Relaxed point defects in RaSiC3 (P6/mmm)

Each is one defect in a periodic cell, named by the atoms that it adds and removes. Nearby atoms may have rearranged, and its site needn't be the most stable one. Unless it was free, the lattice is the bulk crystal's, which may come from another functional.

O in place of one C atom (C41ORa14Si14), relaxed in r2SCAN:
70
Lattice="-2.1539 -11.1921 0 10.7696 3.7307 0 6.4618 -3.7307 10.6785" pbc="T T T"
C 3.624 -8.717 0.01
C 5.793 -7.496 0.024
C 7.986 -6.291 0.002
C 3.63 -6.235 -0.001
C 5.069 -6.249 0.01
C 5.79 -5.01 0.023
C 7.229 -5.023 0.024
C 5.041 -3.762 0.004
C 7.922 -3.763 0.008
C 3.607 -3.749 0.007
C 2.849 -2.505 0.05
C 5.741 -2.507 0.014
C 7.181 -2.522 0.008
C 7.218 2.467 0.011
C 7.248 -7.524 0.109
C 1.408 -2.546 0.184
C 10.079 2.39 0.249
C 0.67 -1.438 0.674
Ra 2.095 -11.188 2.842
Ra 10.753 -3.729 2.839
Ra 8.625 0.067 2.846
Ra 4.287 -7.425 2.868
Ra 8.577 -7.352 2.938
Ra 6.403 -3.703 2.878
Ra 2.08 -3.647 2.875
Si 4.302 -9.932 5.144
Si 8.583 -2.45 5.115
Si 12.875 -2.478 5.138
Si 8.571 -9.885 5.205
Si 6.38 -6.16 5.21
Si 10.768 -6.165 5.19
Si 4.251 -2.467 5.175
Si 2.157 -8.693 5.503
Si 6.428 -8.649 5.526
Si 4.217 -4.95 5.523
Si 8.564 -4.902 5.523
Si 6.438 -1.229 5.513
Si 10.725 -1.216 5.49
Si 10.738 -8.653 5.568
Ra 6.437 -11.163 7.787
Ra 4.269 -7.451 7.796
Ra 8.592 -7.387 7.839
Ra 12.916 -7.438 7.828
Ra 6.375 -3.74 7.818
Ra 10.76 -3.698 7.784
Ra 12.864 0.015 7.821
O 8.055 -3.533 10.045
C 5.099 -13.645 10.53
C 9.384 -3.688 10.525
C 5.789 -12.424 10.609
C 7.222 -12.429 10.589
C 7.937 -11.194 10.636
C 7.204 -9.973 10.642
C 7.921 -8.734 10.642
C 10.091 -2.475 10.615
C 14.371 -2.528 10.649
C 5.048 -11.203 10.671
C 9.37 -11.203 10.671
C 5.765 -9.97 10.657
C 9.358 -8.725 10.673
C 5.748 -7.511 10.66
C 7.181 -7.516 10.655
C 10.003 -4.974 10.651
C 11.473 -4.991 10.676
C 14.366 -5.01 10.666
C 15.798 -5.016 10.657
C 12.207 -3.756 10.668
C 13.647 -3.768 10.661
C 11.526 -2.494 10.677
C 15.802 -2.545 10.668
